Relaxed point defects in BeGeP2 (Pna21)

Each is one defect in a periodic cell, named by the atoms that it adds and removes. Nearby atoms may have rearranged, and its site needn't be the most stable one. Unless it was free, the lattice is the bulk crystal's, which may come from another functional.

One interstitial H atom (Be16Ge16HP32, charge +1), loosely relaxed in r2SCAN:
65
Lattice="-6.3316 -7.2974 6.0491 6.3316 -7.2974 6.0491 -6.3316 7.2974 6.0491" pbc="T T T"
Ge -0.532 -0.933 3.041
P -0.457 -4.461 5.212
P -3.634 0.829 5.213
P -3.733 -2.636 5.366
P -0.569 -1.006 5.375
Ge 3.701 -4.556 6.04
Be -5.802 -2.751 5.98
Be -2.621 -0.898 6.048
Be -5.792 4.569 6.05
Ge -5.788 -6.385 6.051
Ge 0.548 -6.369 6.069
Ge -2.615 -4.55 6.054
Be 0.544 -2.734 6.055
Ge -5.792 0.931 6.052
Ge -2.651 2.741 6.08
P -2.694 -8.098 8.24
P 3.643 -8.104 8.239
P 0.485 -2.81 8.235
P -5.713 -2.567 8.179
P -2.644 -0.767 8.229
P -5.849 4.479 8.228
P -5.734 -6.323 8.388
P 0.576 -6.285 8.4
P -2.576 -4.636 8.39
P 3.686 -4.642 8.374
P -5.731 1.071 8.389
P -2.58 2.669 8.407
Ge -3.697 -10.01 9.09
Ge 2.632 -10.017 9.076
Ge -0.535 -8.202 9.076
Be -3.684 -6.364 9.091
Be 2.616 -6.392 9.083
Be -0.52 -4.543 9.077
H -6.24 -3.478 9.147
Ge -3.569 -2.677 9.113
Ge -0.496 -0.89 9.091
Ge -6.892 -0.773 9.117
Be -3.685 0.937 9.085
Be -6.855 2.777 9.08
Be -7.064 -4.9 9.186
P -0.469 -11.773 11.261
P -3.62 -6.463 11.263
P -6.819 -4.506 11.285
P -0.463 -4.456 11.254
P -9.958 0.834 11.263
P -3.631 0.824 11.259
P -3.739 -9.931 11.423
P -0.575 -8.289 11.415
P -10.068 -2.631 11.433
P -3.733 -2.635 11.431
P -6.906 -0.987 11.43
P -0.573 -0.998 11.421
Be -2.622 -8.2 12.097
Ge -5.768 -6.405 12.126
Ge -2.613 -4.553 12.117
Be -5.796 -2.735 12.076
Be -8.961 -0.895 12.111
Be -2.624 -0.896 12.11
P -2.694 -8.102 14.278
P -5.859 -2.816 14.269
P -5.727 -6.273 14.453
P -2.574 -4.632 14.45
Be -3.682 -6.363 15.131
Be -6.853 -4.543 15.119
Ge -3.699 -10.005 15.154

One interstitial H atom (Be16Ge16HP32, charge -1), relaxed in r2SCAN:
65
Lattice="-6.3316 -7.2974 6.0491 6.3316 -7.2974 6.0491 -6.3316 7.2974 6.0491" pbc="T T T"
Ge -0.515 -0.961 3.023
P -0.464 -4.493 5.199
P -3.624 0.797 5.206
P -3.734 -2.673 5.366
P -0.581 -1.028 5.364
Be -5.792 -2.756 6.034
Be 0.541 -2.762 6.046
Ge -5.79 0.886 6.049
Ge -5.8 -6.404 6.054
Ge 0.537 -6.399 6.072
Ge -2.611 -4.607 6.065
Ge 3.706 -4.574 6.055
Be -2.634 -0.932 6.051
Ge -2.616 2.7 6.078
Be -5.8 4.54 6.063
H -1.804 -6.582 7.489
P -2.555 -7.821 8.052
P 3.653 -8.144 8.237
P -5.843 -2.837 8.218
P 0.463 -2.841 8.229
P -2.701 -0.807 8.232
P -5.826 4.445 8.238
P -5.773 -6.311 8.388
P 0.665 -6.292 8.403
P -2.572 -4.657 8.382
P 3.772 -4.655 8.392
P -5.746 0.987 8.384
P -2.588 2.606 8.406
Ge -3.597 -9.95 9.036
Ge 2.626 -10.054 9.076
Ge -0.505 -8.188 9.066
Be 2.692 -6.397 9.08
Be -3.732 -6.345 9.083
Be -6.854 -4.559 9.067
Be -0.513 -4.586 9.067
Ge -3.681 -2.73 9.074
Ge -6.852 -0.933 9.062
Ge -0.541 -0.922 9.08
Be -3.692 0.898 9.082
Be -6.854 2.729 9.061
P -0.467 -11.789 11.246
P -0.455 -4.492 11.248
P -9.983 0.813 11.224
P -3.632 -6.504 11.254
P -6.796 -4.49 11.252
P -3.63 0.801 11.26
P -3.748 -9.985 11.412
P -0.582 -8.323 11.404
P -10.075 -2.683 11.42
P -3.741 -2.663 11.419
P -6.896 -1.024 11.389
P -0.58 -1.026 11.417
Be -8.961 -0.923 12.009
Be -2.641 -8.252 12.095
Ge -5.794 -6.408 12.095
Ge -2.615 -4.583 12.092
Be -5.794 -2.757 12.094
Be -2.632 -0.93 12.105
P -2.692 -8.137 14.28
P -5.872 -2.838 14.279
P -5.747 -6.309 14.431
P -2.58 -4.672 14.429
Ge -3.705 -10.056 15.129
Be -3.697 -6.397 15.099
Be -6.871 -4.585 15.111

One interstitial H atom (Be16Ge16HP32, atomic moments summing to 0.5 μB), loosely relaxed in r2SCAN:
65
Lattice="-6.3316 -7.2974 6.0491 6.3316 -7.2974 6.0491 -6.3316 7.2974 6.0491" pbc="T T T"
Ge -0.54 -0.935 3.025
P -0.464 -4.497 5.211
P -3.621 0.799 5.202
P -3.735 -2.667 5.364
P -0.58 -1.022 5.361
Be -5.788 -2.755 6.037
Be 0.53 -2.754 6.043
Be -2.628 -0.926 6.05
Ge -5.786 0.893 6.048
Be -5.801 4.541 6.04
Ge -5.793 -6.406 6.05
Ge 0.553 -6.408 6.063
Ge -2.624 -4.587 6.063
Ge 3.719 -4.581 6.051
Ge -2.611 2.709 6.051
H -1.824 -6.715 7.525
P -2.534 -7.847 8.072
P 3.64 -8.135 8.229
P -5.848 -2.834 8.216
P 0.463 -2.844 8.221
P -2.687 -0.787 8.228
P -5.866 4.457 8.217
P -5.764 -6.311 8.385
P 0.656 -6.296 8.401
P -2.605 -4.614 8.405
P 3.779 -4.647 8.386
P -5.743 0.985 8.382
P -2.574 2.64 8.385
Ge -3.715 -10.053 9.079
Ge 2.638 -10.051 9.077
Ge -0.468 -8.21 9.083
Be 2.687 -6.385 9.075
Be -3.735 -6.335 9.096
Be -6.846 -4.56 9.07
Be -0.528 -4.588 9.064
Ge -3.699 -2.695 9.078
Ge -6.858 -0.933 9.061
Ge -0.53 -0.921 9.074
Be -3.698 0.916 9.084
Be -6.852 2.71 9.081
P -0.458 -11.788 11.246
P -6.787 -4.487 11.248
P -0.459 -4.492 11.244
P -9.97 0.803 11.237
P -3.633 -6.492 11.256
P -3.623 0.803 11.253
P -3.745 -9.971 11.418
P -0.574 -8.322 11.411
P -10.081 -2.69 11.402
P -3.737 -2.66 11.417
P -6.893 -1.027 11.387
P -0.576 -1.023 11.408
Be -8.957 -0.955 12.005
Be -2.631 -8.229 12.094
Ge -5.792 -6.405 12.098
Ge -2.612 -4.578 12.097
Be -5.787 -2.754 12.094
Be -2.625 -0.929 12.099
P -2.694 -8.132 14.276
P -5.854 -2.85 14.275
P -5.736 -6.309 14.433
P -2.57 -4.661 14.434
Ge -3.704 -10.052 15.116
Be -3.688 -6.396 15.109
Be -6.856 -4.585 15.116
